Relaxed structures: P63mc GaN(11-20) on I41/amd BaCu2O2(100)

2 cells of GaN(11-20) on 1 of BaCu2O2(100), with [1-100] along [010]; the film is strained by +3.3% and −3.3% in the plane and −0.1% along its normal. The learned potential PET-MAD placed the film on the substrate, for up to three pairs of terminations. DFT then relaxed up to 6 Å on each side of the interface, with the rest of the substrate held and the rest of the film rigid, and the same atoms of each slab alone.

The interface (14 Ba, 28 Cu, 48 Ga, 48 N and 28 O atoms), relaxed in r2SCAN+rVV10:
166
Lattice="5.6927 0 0 0 10.027 0 0 0 50.4" pbc="T T F"
Cu 0.001 0.517 6.578
Ba 2.846 2.363 6.946
O 5.691 2.365 6.959
Ba 0.003 5.028 6.961
Cu 1.424 8.655 6.976
Cu 4.264 8.655 6.979
O 2.842 4.833 7.12
O 5.691 7.541 7.119
O 2.844 9.768 7.157
Cu 2.846 6.012 8.479
Cu 5.692 1.603 8.697
O 2.845 2.545 9.8
Cu 1.413 3.698 9.797
Cu 4.274 3.699 9.796
O 5.691 4.87 9.81
O 2.847 7.3 9.803
Ba 0 7.489 9.846
O 5.69 0.151 9.878
Ba 2.847 9.96 9.858
Cu 0 1.253 11.3
Cu 2.846 6.267 11.3
O 0 2.403 12.724
Ba 2.846 2.507 12.724
Ba 0 5.013 12.724
O 2.846 5.117 12.724
O 0 7.624 12.724
Cu 1.423 8.774 12.724
Cu 4.269 8.774 12.724
O 2.846 9.923 12.724
Cu 0 1.253 14.147
Cu 2.846 6.267 14.147
Ba 2.846 0 15.57
O 0 0.104 15.57
O 2.846 2.61 15.57
Cu 1.423 3.76 15.57
Cu 4.269 3.76 15.57
O 0 4.91 15.57
O 2.846 7.417 15.57
Ba 0 7.52 15.57
Cu 0 1.253 16.993
Cu 2.846 6.267 16.993
O 0 2.403 18.416
Ba 2.846 2.507 18.416
Ba 0 5.013 18.416
O 2.846 5.117 18.416
O 0 7.624 18.416
Cu 1.423 8.774 18.416
Cu 4.269 8.774 18.416
O 2.846 9.923 18.416
Cu 5.682 1.184 19.767
Cu 2.845 6.14 19.948
O 2.841 2.535 21.107
Cu 1.398 3.668 21.147
O 5.66 0.011 21.163
Cu 4.272 3.681 21.161
O 5.683 4.835 21.16
Ba 5.682 7.463 21.334
Ba 2.829 9.916 21.274
O 2.848 7.248 21.418
Cu 0.004 1.278 22.474
Cu 2.868 6.321 23.016
O 0.091 2.418 23.889
Ba 2.829 2.562 23.888
Ba 0.123 5.08 24.021
Cu 3.934 8.573 24.187
O 2.782 5.119 24.436
O 5.557 7.623 24.419
Cu 1.3 8.78 24.387
O 2.701 9.966 24.481
Cu 5.631 0.978 25.037
Ga 3.25 5.507 26.291
Ga 3.217 0.358 26.404
N 3.171 2.254 26.431
N 5.033 4.745 26.429
N 3.261 7.385 26.365
Ga 5.062 7.941 26.415
N 5.092 9.861 26.417
Ga 4.914 2.907 26.661
Ga 2.223 2.91 27.946
N 2.227 4.838 27.863
Ga 0.355 5.388 27.92
N 0.398 7.32 27.915
Ga 2.274 7.883 27.905
N 2.217 9.814 27.943
Ga 0.371 0.372 27.988
N 0.381 2.298 28.033
Ga 3.203 0.387 29.528
N 3.207 2.324 29.547
N 5.078 4.832 29.539
Ga 3.198 5.398 29.493
N 3.217 7.325 29.533
Ga 5.088 7.889 29.523
Ga 5.073 2.906 29.6
N 5.07 9.822 29.55
Ga 0.357 0.373 31.124
N 0.371 2.306 31.14
Ga 2.236 2.895 31.124
N 2.228 4.826 31.098
Ga 0.356 5.405 31.118
N 0.37 7.333 31.112
Ga 2.246 7.9 31.109
N 2.229 9.834 31.111
Ga 3.198 0.381 32.701
N 3.209 2.316 32.702
Ga 5.084 2.888 32.702
N 5.074 4.822 32.701
Ga 3.198 5.395 32.701
N 3.209 7.329 32.702
Ga 5.084 7.901 32.702
N 5.074 9.835 32.701
Ga 0.351 0.381 34.291
N 0.363 2.316 34.291
Ga 2.237 2.888 34.291
N 2.227 4.822 34.291
Ga 0.351 5.395 34.291
N 0.363 7.329 34.291
Ga 2.237 7.901 34.291
N 2.227 9.835 34.291
Ga 3.198 0.381 35.88
N 3.209 2.316 35.881
Ga 5.084 2.888 35.881
N 5.074 4.822 35.88
Ga 3.198 5.395 35.88
N 3.209 7.329 35.881
Ga 5.084 7.901 35.881
N 5.074 9.835 35.88
Ga 0.351 0.381 37.47
N 0.363 2.316 37.471
Ga 2.237 2.888 37.471
N 2.227 4.822 37.47
Ga 0.351 5.395 37.47
N 0.363 7.329 37.471
Ga 2.237 7.901 37.471
N 2.227 9.835 37.47
Ga 3.198 0.381 39.06
N 3.209 2.316 39.061
Ga 5.084 2.888 39.061
N 5.074 4.822 39.06
Ga 3.198 5.395 39.06
N 3.209 7.329 39.061
Ga 5.084 7.901 39.061
N 5.074 9.835 39.06
Ga 0.359 0.387 40.622
Ga 2.231 2.895 40.622
Ga 0.359 5.401 40.622
Ga 2.231 7.908 40.622
N 0.354 2.322 40.653
N 2.236 4.83 40.653
N 0.354 7.336 40.653
N 2.236 9.843 40.653
N 3.208 2.316 42.238
N 5.074 4.822 42.238
N 3.208 7.329 42.238
N 5.074 9.835 42.238
Ga 3.218 0.388 42.28
Ga 5.065 2.893 42.279
Ga 3.218 5.401 42.28
Ga 5.065 7.907 42.279
Ga 0.549 0.499 43.587
Ga 2.042 3.006 43.588
Ga 0.549 5.513 43.587
Ga 2.042 8.02 43.588
N 0.343 2.303 43.823
N 2.248 4.81 43.823
N 0.343 7.316 43.823
N 2.248 9.823 43.823

The strained slab of P63mc GaN(11-20) alone (48 Ga and 48 N atoms), relaxed in r2SCAN+rVV10:
96
Lattice="5.6927 0 0 0 10.027 0 0 0 30.72" pbc="T T F"
N 3.192 2.295 6.632
N 5.085 4.801 6.632
N 3.192 7.308 6.632
N 5.085 9.815 6.632
Ga 3.38 0.488 6.847
Ga 4.897 2.994 6.847
Ga 3.38 5.501 6.847
Ga 4.897 8.008 6.847
Ga 0.365 0.379 8.169
N 0.364 2.305 8.213
Ga 2.219 2.885 8.169
N 2.22 4.812 8.213
Ga 0.365 5.392 8.169
N 0.364 7.319 8.213
Ga 2.219 7.899 8.169
N 2.22 9.825 8.213
Ga 3.201 0.384 9.822
N 3.199 2.317 9.802
Ga 5.075 2.891 9.822
N 5.077 4.824 9.802
Ga 3.201 5.397 9.822
N 3.199 7.331 9.802
Ga 5.075 7.904 9.822
N 5.077 9.838 9.802
Ga 0.348 0.381 11.385
N 0.363 2.313 11.392
Ga 2.235 2.887 11.385
N 2.22 4.819 11.391
Ga 0.348 5.394 11.385
N 0.363 7.326 11.392
Ga 2.235 7.901 11.385
N 2.22 9.833 11.391
Ga 3.194 0.381 12.972
N 3.205 2.315 12.973
Ga 5.08 2.888 12.973
N 5.07 4.822 12.972
Ga 3.194 5.395 12.972
N 3.205 7.329 12.973
Ga 5.08 7.901 12.973
N 5.07 9.835 12.972
Ga 0.347 0.381 14.562
N 0.359 2.315 14.563
Ga 2.233 2.888 14.563
N 2.224 4.822 14.562
Ga 0.347 5.395 14.562
N 0.359 7.329 14.563
Ga 2.233 7.901 14.563
N 2.224 9.835 14.562
Ga 3.194 0.381 16.152
N 3.205 2.315 16.153
Ga 5.08 2.888 16.153
N 5.07 4.822 16.152
Ga 3.194 5.395 16.152
N 3.205 7.329 16.153
Ga 5.08 7.901 16.153
N 5.07 9.835 16.152
Ga 0.347 0.381 17.742
N 0.359 2.315 17.743
Ga 2.233 2.888 17.743
N 2.224 4.822 17.742
Ga 0.347 5.395 17.742
N 0.359 7.329 17.743
Ga 2.233 7.901 17.743
N 2.224 9.835 17.742
Ga 3.194 0.381 19.331
N 3.205 2.315 19.332
Ga 5.08 2.888 19.332
N 5.07 4.822 19.331
Ga 3.194 5.395 19.331
N 3.205 7.329 19.332
Ga 5.08 7.901 19.332
N 5.07 9.835 19.331
Ga 0.355 0.387 20.893
N 0.35 2.322 20.924
Ga 2.227 2.895 20.894
N 2.232 4.829 20.924
Ga 0.355 5.401 20.893
N 0.35 7.336 20.924
Ga 2.227 7.908 20.894
N 2.232 9.843 20.924
N 3.205 2.315 22.51
N 5.07 4.821 22.51
N 3.205 7.329 22.51
N 5.07 9.835 22.51
Ga 3.214 0.387 22.551
Ga 5.061 2.893 22.551
Ga 3.214 5.401 22.551
Ga 5.061 7.907 22.551
Ga 0.545 0.499 23.859
Ga 2.039 3.006 23.86
Ga 0.545 5.513 23.859
Ga 2.039 8.02 23.86
N 0.339 2.303 24.095
N 2.244 4.809 24.095
N 0.339 7.316 24.095
N 2.244 9.823 24.095
